Relaxed structures from a DFT study of the coincidence interface of Ru(0001) with Ti-terminated TiN(111)

They can include metastable forms and reference structures, such as a clean host or a free molecule. Learned potentials proposed many of the starting structures, and made any amorphous part.

A periodic cell (N39Ru95Ti52), relaxed in r2SCAN with the first 42 atoms held:
186
Lattice="10.8172 0 0 -5.4086 9.368 0 5.4086 -3.1227 22.3658" pbc="T T T"
Ru 5.276 1.97 1.117
Ru 8.007 2.064 1.124
Ru -1.437 4.323 1.117
Ru 1.35 4.302 1.125
Ru 4.007 4.29 1.124
Ru 6.649 4.332 1.133
Ru -2.883 6.641 1.124
Ru -0.085 6.635 1.099
Ru 2.614 6.716 1.099
Ru 5.291 6.701 1.117
Ru -1.544 8.936 1.125
Ru 1.194 9.012 1.099
Ru 3.916 9.125 1.125
Ru 2.613 1.925 1.227
Ru -0.066 2.04 1.227
Ru -4.234 9.03 1.227
N 8.332 -2.351 20.127
N 11.245 -1.65 20.074
N 14.12 -0.964 20.085
N 6.186 -0.238 20.127
N 9.146 0.509 20.085
N 12.058 1.209 20.051
N 4.123 1.935 20.074
N 7.038 2.648 20.098
N 9.988 3.342 20.074
N 2.091 4.081 20.085
N 4.997 4.837 20.098
N 7.913 5.509 20.098
N 0.021 6.216 20.127
Ti 10.822 0.037 21.232
Ti 13.691 0.724 21.232
Ti 11.661 2.865 21.232
Ti 10.017 -2.845 21.27
Ti 12.869 -2.195 21.279
Ti 4.906 -1.505 21.256
Ti 7.875 -0.608 21.256
Ti 5.772 1.468 21.27
Ti 8.705 2.208 21.279
Ti 3.782 3.613 21.279
Ti 6.649 4.332 21.263
Ti 9.567 5.004 21.27
Ti 1.758 5.74 21.256
Ru 1.226 7.434 3.237
Ru 2.574 0.381 3.319
Ru 5.262 0.384 3.266
Ru 7.96 0.415 3.261
Ru 10.667 0.424 3.314
Ru 3.939 2.741 3.285
Ru 6.624 2.744 3.252
Ru 1.253 2.761 3.318
Ru 9.342 2.759 3.29
Ru -0.098 5.085 3.264
Ru 2.597 5.109 3.268
Ru 5.286 5.103 3.255
Ru 7.996 5.085 3.253
Ru -1.474 7.407 3.263
Ru 6.623 7.432 3.282
Ru 3.921 7.461 3.266
Ru 1.203 -0.4 5.405
Ru 3.924 -0.412 5.386
Ru 6.614 -0.397 5.379
Ru 9.303 -0.387 5.395
Ru 2.576 1.948 5.407
Ru 5.275 1.942 5.381
Ru -0.144 1.964 5.406
Ru 7.966 1.956 5.375
Ru -1.488 4.304 5.382
Ru 1.224 4.31 5.401
Ru 3.923 4.297 5.385
Ru 6.623 4.294 5.389
Ru -2.844 6.628 5.379
Ru -0.134 6.632 5.38
Ru 2.561 6.642 5.382
Ru 5.26 6.636 5.383
Ru 2.555 0.358 7.54
Ru 10.651 0.377 7.533
Ru 1.205 2.717 7.537
Ru 9.302 2.729 7.544
Ru 5.256 0.365 7.56
Ru 7.948 0.381 7.551
Ru 3.924 2.71 7.552
Ru 6.614 2.717 7.564
Ru 2.558 5.048 7.565
Ru 5.259 5.047 7.561
Ru -0.161 5.052 7.568
Ru 7.962 5.052 7.57
Ru -1.511 7.385 7.565
Ru 1.197 7.391 7.557
Ru 3.896 7.391 7.555
Ru 6.595 7.379 7.554
Ru 11.982 -0.433 9.62
Ru 2.563 1.902 9.63
Ru 10.632 1.962 9.624
Ru 3.888 -0.434 9.66
Ru 6.592 -0.433 9.671
Ru 9.276 -0.421 9.655
Ru 5.262 1.908 9.669
Ru 7.992 1.953 9.663
Ru 1.189 4.241 9.68
Ru 3.899 4.238 9.679
Ru 9.293 4.23 9.71
Ru 6.604 4.266 9.714
Ru -0.176 6.595 9.678
Ru 2.535 6.58 9.675
Ru 5.22 6.59 9.672
Ru 7.92 6.612 9.676
Ru 2.491 0.279 11.733
Ru 10.576 0.438 11.681
Ru 1.225 2.616 11.732
Ru 5.229 0.279 11.808
Ru 7.934 0.379 11.785
Ru 3.92 2.589 11.808
Ru 6.635 2.691 11.806
Ru -0.124 5.047 11.829
Ru 2.523 4.97 11.837
Ru 5.215 5.008 11.83
Ru 1.153 7.35 11.791
Ru -1.527 7.364 11.812
Ru 3.809 7.401 11.811
Ru 6.473 7.418 11.81
Ru 7.926 5.082 11.85
Ti 8.725 2.187 13.862
Ti 7.918 -0.718 14.036
Ti 10.878 -0.026 14.014
Ti 3.007 0.84 14.037
Ti 5.862 1.511 13.996
Ti 0.81 2.996 14.05
Ti 3.771 3.684 14.024
Ti 6.685 4.367 14.011
Ti 9.543 5.126 14.042
Ti 4.621 6.49 14.018
Ti 7.541 7.247 14.018
Ti 5.031 -1.387 14.072
Ti 1.675 5.835 14.054
N 10.41 1.706 15.117
N 6.672 -1.876 15.235
N 9.6 -1.17 15.182
N 12.545 -0.428 15.173
N 4.608 0.29 15.212
N 7.524 1.004 15.157
N 2.498 2.485 15.178
N 5.417 3.173 15.186
N 8.333 3.855 15.159
N 0.418 4.636 15.221
N 3.343 5.352 15.218
N 6.285 6.044 15.192
N 9.19 6.775 15.229
Ti 11.26 -1.643 16.398
Ti 3.345 -0.922 16.398
Ti 6.254 -0.199 16.4
Ti 9.173 0.534 16.352
Ti 12.077 1.243 16.36
Ti 4.173 1.963 16.403
Ti 7.091 2.668 16.368
Ti 9.985 3.386 16.371
Ti 2.094 4.134 16.405
Ti 5.013 4.853 16.406
Ti 7.931 5.552 16.403
Ti 0.025 6.283 16.417
Ti 2.931 7.022 16.408
N 12.913 -2.141 17.639
N 10.823 0.029 17.618
N 2.917 0.754 17.629
N 5.83 1.475 17.642
N 8.739 2.182 17.619
N 11.648 2.907 17.622
N 3.751 3.641 17.641
N 6.666 4.344 17.639
N 9.577 5.057 17.646
N 4.593 6.52 17.647
N 5.005 -1.411 17.662
N 7.913 -0.685 17.651
N 1.676 5.799 17.666
Ti 14.563 -2.637 18.893
Ti 6.656 -1.905 18.926
Ti 9.569 -1.176 18.892
Ti 12.491 -0.461 18.879
Ti 4.573 0.255 18.895
Ti 7.479 0.979 18.879
Ti 10.396 1.687 18.873
Ti 2.488 2.426 18.881
Ti 5.395 3.146 18.88
Ti 8.319 3.84 18.879
Ti 0.416 4.574 18.895
Ti 3.337 5.313 18.89
Ti 6.254 6.032 18.885

A periodic cell (N39Ru97Ti52), relaxed in r2SCAN with the first 42 atoms held:
188
Lattice="10.8172 0 0 -5.4086 9.368 0 5.4086 -3.1227 22.3658" pbc="T T T"
Ru 5.276 1.97 1.117
Ru 8.007 2.064 1.124
Ru -1.437 4.323 1.117
Ru 1.35 4.302 1.125
Ru 4.007 4.29 1.124
Ru 6.649 4.332 1.133
Ru -2.883 6.641 1.124
Ru -0.085 6.635 1.099
Ru 2.614 6.716 1.099
Ru 5.291 6.701 1.117
Ru -1.544 8.936 1.125
Ru 1.194 9.012 1.099
Ru 3.916 9.125 1.125
Ru 2.613 1.925 1.227
Ru -0.066 2.04 1.227
Ru -4.234 9.03 1.227
N 8.332 -2.351 20.127
N 11.245 -1.65 20.074
N 14.12 -0.964 20.085
N 6.186 -0.238 20.127
N 9.146 0.509 20.085
N 12.058 1.209 20.051
N 4.123 1.935 20.074
N 7.038 2.648 20.098
N 9.988 3.342 20.074
N 2.091 4.081 20.085
N 4.997 4.837 20.098
N 7.913 5.509 20.098
N 0.021 6.216 20.127
Ti 10.822 0.037 21.232
Ti 13.691 0.724 21.232
Ti 11.661 2.865 21.232
Ti 10.017 -2.845 21.27
Ti 12.869 -2.195 21.279
Ti 4.906 -1.505 21.256
Ti 7.875 -0.608 21.256
Ti 5.772 1.468 21.27
Ti 8.705 2.208 21.279
Ti 3.782 3.613 21.279
Ti 6.649 4.332 21.263
Ti 9.567 5.004 21.27
Ti 1.758 5.74 21.256
Ru 7.97 0.45 3.248
Ru 6.634 2.78 3.241
Ru 2.608 5.146 3.249
Ru 5.294 5.138 3.242
Ru 8.005 5.118 3.24
Ru 1.236 7.468 3.22
Ru 3.931 7.496 3.249
Ru 2.584 0.414 3.307
Ru 5.274 0.42 3.252
Ru 10.677 0.457 3.305
Ru 1.261 2.796 3.306
Ru 3.947 2.775 3.27
Ru 9.352 2.795 3.268
Ru -0.09 5.121 3.251
Ru -1.464 7.441 3.252
Ru 6.633 7.463 3.269
Ru 3.945 -0.35 5.364
Ru 1.221 -0.341 5.382
Ru 6.637 -0.334 5.358
Ru 9.318 -0.327 5.367
Ru -0.129 2.029 5.378
Ru 2.596 2.014 5.377
Ru 5.297 2.009 5.359
Ru 7.984 2.018 5.357
Ru -1.47 4.368 5.354
Ru 1.242 4.38 5.363
Ru 3.945 4.365 5.356
Ru 6.64 4.358 5.352
Ru -2.826 6.69 5.358
Ru -0.113 6.699 5.357
Ru 2.583 6.711 5.359
Ru 5.276 6.698 5.361
Ru 2.577 0.449 7.485
Ru 5.293 0.464 7.505
Ru 7.981 0.474 7.531
Ru 10.673 0.466 7.48
Ru 1.222 2.826 7.483
Ru 3.964 2.817 7.494
Ru 6.639 2.818 7.532
Ru 9.322 2.835 7.514
Ru 5.292 5.146 7.536
Ru -0.137 5.164 7.521
Ru 2.599 5.159 7.504
Ru 7.979 5.152 7.532
Ru -1.489 7.476 7.526
Ru 1.228 7.491 7.529
Ru 3.928 7.491 7.537
Ru 6.623 7.47 7.518
Ru 2.605 2.051 9.527
Ru 3.951 -0.324 9.578
Ru 6.641 -0.304 9.638
Ru 9.331 -0.295 9.628
Ru 11.991 -0.328 9.572
Ru 5.307 2.023 9.637
Ru 7.992 2.054 9.638
Ru 10.655 2.051 9.552
Ru 1.229 4.437 9.578
Ru 3.938 4.369 9.633
Ru -0.136 6.732 9.645
Ru 6.637 4.378 9.678
Ru 9.33 4.416 9.651
Ru 2.579 6.714 9.651
Ru 5.269 6.71 9.665
Ru 7.954 6.725 9.658
Ru 2.539 0.439 11.499
Ru 1.173 2.871 11.506
Ru 10.675 0.545 11.68
Ru 3.974 2.812 11.685
Ru 5.271 0.418 11.77
Ru 7.985 0.486 11.797
Ru 6.65 2.806 11.812
Ru 9.382 2.898 11.773
Ru 2.584 5.145 11.791
Ru 5.259 5.12 11.83
Ru -0.065 5.195 11.826
Ru 7.959 5.197 11.816
Ru -1.542 7.535 11.793
Ru 1.236 7.518 11.777
Ru 3.868 7.551 11.791
Ru 6.559 7.58 11.816
Ru 2.342 1.994 13.488
Ti 3.173 0.015 13.856
Ti 11.185 3.048 13.908
Ti 5.092 -1.614 14.029
Ti 5.815 1.417 14.032
Ti 8.625 2.11 14.017
Ti 6.643 4.28 14.046
Ti 9.457 5.022 14.027
Ti 4.596 6.471 14.016
Ti 7.908 -0.762 14.063
Ti 10.879 -0.086 14.053
Ti 3.837 3.77 14.104
Ti 1.632 5.78 14.075
Ti 7.488 7.003 14.059
N 9.583 -1.213 15.214
N 12.532 -0.593 15.206
N 4.627 0.17 15.245
N 7.454 0.908 15.228
N 10.345 1.647 15.168
N 5.395 3.111 15.22
N 8.278 3.792 15.218
N 0.39 4.579 15.248
N 6.227 5.962 15.243
N 6.688 -1.945 15.273
N 3.318 5.34 15.259
N 9.178 6.665 15.25
N 2.548 2.55 15.384
Ti 12.111 1.226 16.305
Ti 11.24 -1.701 16.42
Ti 3.34 -1.005 16.448
Ti 6.25 -0.278 16.428
Ti 9.148 0.475 16.403
Ti 4.173 1.906 16.436
Ti 7.047 2.612 16.417
Ti 9.969 3.343 16.428
Ti 7.911 5.483 16.44
Ti -0.004 6.225 16.447
Ti 2.928 6.984 16.427
Ti 2.077 4.12 16.471
Ti 5.005 4.823 16.455
N 10.833 0.012 17.616
N 2.908 0.71 17.627
N 11.637 2.876 17.634
N 12.9 -2.182 17.661
N 4.995 -1.453 17.689
N 7.91 -0.718 17.682
N 5.815 1.428 17.667
N 8.724 2.147 17.654
N 3.747 3.613 17.666
N 6.653 4.309 17.67
N 9.564 5.026 17.674
N 1.662 5.782 17.69
N 4.581 6.496 17.679
Ti 6.651 -1.922 18.93
Ti 9.565 -1.189 18.908
Ti 12.484 -0.471 18.879
Ti 4.567 0.239 18.903
Ti 7.47 0.968 18.896
Ti 10.398 1.669 18.882
Ti 2.48 2.405 18.873
Ti 5.387 3.133 18.901
Ti 8.315 3.824 18.891
Ti 11.225 4.561 18.915
Ti 3.333 5.304 18.911
Ti 6.251 6.021 18.897
Ti 9.15 6.714 18.904

A periodic cell (N39Ru97Ti52), relaxed in r2SCAN with the first 42 atoms held:
188
Lattice="10.8172 0 0 -5.4086 9.368 0 5.4086 -3.1227 22.3658" pbc="T T T"
Ru 5.276 1.97 1.117
Ru 8.007 2.064 1.124
Ru -1.437 4.323 1.117
Ru 1.35 4.302 1.125
Ru 4.007 4.29 1.124
Ru 6.649 4.332 1.133
Ru -2.883 6.641 1.124
Ru -0.085 6.635 1.099
Ru 2.614 6.716 1.099
Ru 5.291 6.701 1.117
Ru -1.544 8.936 1.125
Ru 1.194 9.012 1.099
Ru 3.916 9.125 1.125
Ru 2.613 1.925 1.227
Ru -0.066 2.04 1.227
Ru -4.234 9.03 1.227
N 8.332 -2.351 20.127
N 11.245 -1.65 20.074
N 14.12 -0.964 20.085
N 6.186 -0.238 20.127
N 9.146 0.509 20.085
N 12.058 1.209 20.051
N 4.123 1.935 20.074
N 7.038 2.648 20.098
N 9.988 3.342 20.074
N 2.091 4.081 20.085
N 4.997 4.837 20.098
N 7.913 5.509 20.098
N 0.021 6.216 20.127
Ti 10.822 0.037 21.232
Ti 13.691 0.724 21.232
Ti 11.661 2.865 21.232
Ti 10.017 -2.845 21.27
Ti 12.869 -2.195 21.279
Ti 4.906 -1.505 21.256
Ti 7.875 -0.608 21.256
Ti 5.772 1.468 21.27
Ti 8.705 2.208 21.279
Ti 3.782 3.613 21.279
Ti 6.649 4.332 21.263
Ti 9.567 5.004 21.27
Ti 1.758 5.74 21.256
Ru 5.267 0.406 3.24
Ru 7.966 0.437 3.243
Ru 6.63 2.766 3.232
Ru 2.603 5.129 3.25
Ru 5.286 5.125 3.237
Ru 8.002 5.104 3.237
Ru -1.469 7.428 3.25
Ru 1.233 7.456 3.218
Ru 3.929 7.482 3.248
Ru 2.579 0.403 3.302
Ru 10.675 0.444 3.301
Ru 1.258 2.782 3.304
Ru 3.943 2.764 3.266
Ru 9.348 2.78 3.266
Ru -0.092 5.106 3.253
Ru 6.627 7.452 3.262
Ru 5.287 1.981 5.347
Ru 7.971 1.991 5.348
Ru 6.623 4.33 5.341
Ru -2.84 6.669 5.342
Ru -0.123 6.674 5.345
Ru 2.587 6.677 5.347
Ru 1.211 -0.363 5.385
Ru 3.932 -0.367 5.356
Ru 9.316 -0.35 5.362
Ru 6.625 -0.345 5.35
Ru -0.118 2 5.37
Ru 2.585 1.987 5.383
Ru -1.481 4.342 5.354
Ru 1.239 4.348 5.363
Ru 3.932 4.341 5.359
Ru 5.269 6.677 5.359
Ru 9.324 2.749 7.448
Ru 1.252 7.476 7.438
Ru 2.562 0.422 7.505
Ru 5.275 0.437 7.507
Ru 7.957 0.444 7.517
Ru 10.664 0.434 7.5
Ru 1.221 2.784 7.509
Ru 3.943 2.763 7.487
Ru 6.621 2.773 7.508
Ru -0.128 5.114 7.502
Ru 2.569 5.117 7.531
Ru 5.266 5.107 7.527
Ru 7.939 5.129 7.488
Ru 6.614 7.437 7.516
Ru -1.521 7.459 7.49
Ru 3.916 7.453 7.534
Ru 9.222 4.288 9.478
Ru -0.108 6.804 9.466
Ru 3.908 -0.371 9.594
Ru 6.602 -0.357 9.647
Ru 11.978 -0.379 9.591
Ru 9.293 -0.331 9.61
Ru 2.584 1.987 9.582
Ru 5.287 1.992 9.642
Ru 7.986 2.032 9.628
Ru 10.661 2.019 9.574
Ru 3.919 4.296 9.629
Ru 6.613 4.331 9.638
Ru 2.541 6.702 9.636
Ru 5.25 6.661 9.646
Ru 7.942 6.679 9.648
Ru 1.206 4.344 9.678
Ru -0.798 5.534 11.364
Ru 2.508 0.349 11.623
Ru 10.57 0.476 11.679
Ru 1.273 2.426 11.674
Ru 2.901 5.299 11.718
Ru 5.228 0.371 11.778
Ru 7.93 0.445 11.765
Ru 3.932 2.669 11.781
Ru 6.659 2.794 11.811
Ru 9.419 2.923 11.783
Ru 5.281 5.017 11.803
Ru 1.171 7.442 11.81
Ru 6.476 7.496 11.789
Ru 3.821 7.59 11.819
Ru 7.759 5.142 11.988
Ru -1.618 7.649 12.047
Ru 0.863 4.546 12.46
Ti 10.853 -0.096 14.04
Ti 3.003 0.773 14.024
Ti 5.854 1.488 14.004
Ti 8.712 2.134 14.002
Ti 3.755 3.653 14.039
Ti 4.61 6.465 14.017
Ti 5.04 -1.42 14.119
Ti 7.907 -0.736 14.073
Ti 6.683 4.336 14.099
Ti 9.561 5.054 14.072
Ti 7.534 7.194 14.068
Ti 0.791 2.868 14.216
Ti 1.717 5.832 14.246
N 9.584 -1.207 15.221
N 12.535 -0.471 15.183
N 4.602 0.263 15.227
N 7.482 0.956 15.22
N 10.368 1.634 15.207
N 2.51 2.426 15.217
N 5.393 3.137 15.208
N 8.331 3.823 15.221
N 6.266 6.009 15.224
N 6.668 -1.883 15.312
N 0.414 4.581 15.335
N 3.364 5.306 15.276
N 9.19 6.729 15.265
Ti 11.247 -1.677 16.414
Ti 3.335 -0.956 16.419
Ti 6.243 -0.221 16.434
Ti 9.155 0.486 16.405
Ti 12.075 1.187 16.403
Ti 4.159 1.937 16.412
Ti 7.067 2.633 16.414
Ti 9.971 3.36 16.443
Ti 4.999 4.83 16.431
Ti 7.924 5.524 16.441
Ti 2.088 4.085 16.468
Ti 0.013 6.252 16.475
Ti 2.943 7.004 16.45
N 10.818 0.001 17.643
N 2.915 0.729 17.645
N 12.907 -2.157 17.659
N 4.993 -1.43 17.689
N 7.902 -0.705 17.685
N 5.817 1.458 17.665
N 8.723 2.158 17.656
N 11.648 2.877 17.663
N 3.754 3.615 17.665
N 6.66 4.327 17.664
N 9.569 5.041 17.678
N 1.678 5.782 17.701
N 4.596 6.501 17.672
Ti 6.655 -1.912 18.944
Ti 9.569 -1.186 18.905
Ti 12.488 -0.472 18.889
Ti 4.568 0.246 18.903
Ti 7.475 0.971 18.901
Ti 10.395 1.677 18.892
Ti 2.488 2.413 18.896
Ti 5.392 3.138 18.894
Ti 8.314 3.832 18.898
Ti 0.416 4.566 18.92
Ti 3.335 5.302 18.906
Ti 6.254 6.024 18.898
Ti 9.151 6.724 18.909

A slab (N39Ru96Ti52), relaxed in r2SCAN with the first 42 atoms held:
187
Lattice="10.8172 0 0 -5.4086 9.368 0 0 0 33.1807" pbc="T T F"
N 1.241 1.209 12.538
N 9.146 0.509 12.572
N 4.123 1.935 12.561
N 7.038 2.648 12.585
N -0.829 3.342 12.561
N 2.091 4.081 12.572
N 4.997 4.837 12.585
N -2.904 5.509 12.585
N 0.021 6.216 12.613
N 2.923 7.017 12.613
N 5.837 7.718 12.561
N -2.106 8.404 12.572
N 0.778 9.129 12.613
Ti 0.004 0.037 13.718
Ti 2.873 0.724 13.718
Ti 0.844 2.865 13.718
Ti 1.758 5.74 13.743
Ti -0.503 7.863 13.743
Ti 2.466 8.76 13.743
Ti 5.772 1.468 13.757
Ti 8.705 2.208 13.766
Ti 3.782 3.613 13.766
Ti 6.649 4.331 13.75
Ti -1.25 5.003 13.757
Ti 4.608 6.523 13.757
Ti -3.357 7.173 13.766
Ru 1.241 1.209 15.985
Ru 3.972 1.2 15.969
Ru 6.758 1.179 15.977
Ru 9.415 1.167 15.977
Ru 2.526 3.518 15.977
Ru 5.323 3.512 15.951
Ru -0.118 3.578 15.969
Ru 8.022 3.593 15.951
Ru 3.865 5.813 15.977
Ru 6.602 5.89 15.951
Ru -1.492 6.002 15.977
Ru 5.276 8.216 15.969
Ru -2.81 8.309 15.977
Ru 1.175 5.907 16.079
Ru 2.613 8.171 16.079
Ru -0.066 8.285 16.079
Ti 10.809 0.005 6.563
Ti 2.908 0.729 6.563
Ti 5.819 1.448 6.563
Ti 8.728 2.169 6.562
Ti 0.823 2.892 6.563
Ti 3.737 3.613 6.562
Ti 6.649 4.331 6.559
Ti -1.256 5.054 6.563
Ti 1.656 5.774 6.567
Ti 4.568 6.492 6.563
Ti -3.334 7.213 6.562
Ti -0.422 7.935 6.567
Ti 2.488 8.653 6.567
N 4.569 0.247 7.674
N 7.478 0.968 7.674
N -0.425 1.689 7.669
N 2.489 2.412 7.669
N 5.4 3.132 7.67
N 8.312 3.849 7.67
N 0.409 4.572 7.674
N 3.322 5.296 7.674
N 6.235 6.013 7.67
N -1.669 6.731 7.674
N 1.241 7.454 7.678
N 4.152 8.175 7.674
N -3.751 8.894 7.669
Ti 9.142 0.491 8.883
Ti 1.241 1.209 8.876
Ti 4.153 1.928 8.884
Ti 7.062 2.649 8.883
Ti -0.839 3.371 8.884
Ti 2.077 4.093 8.883
Ti 4.986 4.815 8.883
Ti -2.918 5.53 8.883
Ti -0.004 6.252 8.891
Ti 2.904 6.977 8.891
Ti 5.816 7.695 8.884
Ti -2.088 8.41 8.883
Ti 0.822 9.133 8.891
N 10.809 0.006 10.127
N 2.907 0.728 10.127
N 5.812 1.45 10.139
N 8.722 2.167 10.133
N 0.824 2.892 10.127
N 3.738 3.619 10.133
N 6.649 4.331 10.136
N -1.254 5.047 10.139
N 1.66 5.777 10.148
N 4.573 6.498 10.139
N -3.329 7.209 10.133
N -0.422 7.93 10.148
N 2.484 8.656 10.148
Ti 4.563 0.242 11.386
Ti 7.468 0.97 11.385
Ti -0.428 1.681 11.374
Ti 2.484 2.418 11.374
Ti 5.387 3.137 11.376
Ti 8.315 3.835 11.376
Ti 0.416 4.569 11.386
Ti 3.329 5.303 11.385
Ti 6.246 6.022 11.376
Ti -1.666 6.721 11.385
Ti 1.241 7.454 11.414
Ti 4.151 8.183 11.386
Ti -3.742 8.896 11.374
Ru -0.11 2.002 18.1
Ru 2.603 1.982 18.1
Ru 5.326 1.983 18.111
Ru 8.022 2.008 18.111
Ru 1.23 4.331 18.129
Ru 3.951 4.305 18.111
Ru 6.649 4.331 18.085
Ru -1.472 4.36 18.111
Ru -2.842 6.682 18.111
Ru 5.277 6.652 18.111
Ru -4.18 9.01 18.1
Ru -1.459 9.025 18.129
Ru 3.951 9.007 18.129
Ru 2.589 6.647 18.166
Ru -0.133 6.69 18.166
Ru 1.266 9.026 18.166
Ru 1.241 1.209 20.211
Ru 3.949 1.216 20.224
Ru 6.661 1.222 20.23
Ru 9.36 1.213 20.222
Ru 2.594 3.543 20.222
Ru 5.303 3.547 20.22
Ru -0.12 3.551 20.224
Ru 8.001 3.558 20.22
Ru -1.482 5.896 20.23
Ru 3.951 5.875 20.23
Ru 6.643 5.889 20.22
Ru -2.823 8.238 20.222
Ru 5.301 8.228 20.224
Ru 1.233 5.887 20.251
Ru -0.113 8.244 20.251
Ru 2.602 8.231 20.251
Ru -0.109 1.99 22.388
Ru 2.592 1.987 22.388
Ru 5.298 1.988 22.391
Ru 8.006 1.991 22.392
Ru -1.463 4.333 22.391
Ru 1.241 4.327 22.389
Ru 3.944 4.327 22.392
Ru 6.649 4.331 22.38
Ru -2.819 6.676 22.392
Ru -0.115 6.673 22.392
Ru 2.595 6.671 22.392
Ru 5.296 6.673 22.391
Ru -4.17 9.018 22.388
Ru -1.467 9.018 22.389
Ru 1.242 9.018 22.392
Ru 3.949 9.017 22.389
Ru 1.241 1.209 24.528
Ru 3.945 1.21 24.526
Ru 6.649 1.21 24.524
Ru 9.354 1.208 24.526
Ru -0.112 3.55 24.526
Ru 2.592 3.55 24.526
Ru 5.298 3.552 24.524
Ru 8 3.551 24.524
Ru -1.465 5.892 24.524
Ru 1.24 5.891 24.529
Ru 3.946 5.892 24.524
Ru 6.649 5.892 24.524
Ru -2.816 8.236 24.526
Ru -0.113 8.236 24.529
Ru 2.594 8.235 24.529
Ru 5.298 8.235 24.526
Ru -0.113 1.99 26.572
Ru 2.593 1.99 26.572
Ru 5.298 1.992 26.573
Ru 8 1.99 26.573
Ru -1.466 4.331 26.573
Ru 1.24 4.331 26.572
Ru 3.946 4.332 26.573
Ru 6.649 4.331 26.572
Ru -2.816 6.672 26.573
Ru -0.113 6.676 26.571
Ru 2.591 6.671 26.571
Ru 5.299 6.671 26.573
Ru -4.167 9.014 26.572
Ru -1.463 9.016 26.572
Ru 1.243 9.015 26.571
Ru 3.945 9.015 26.572
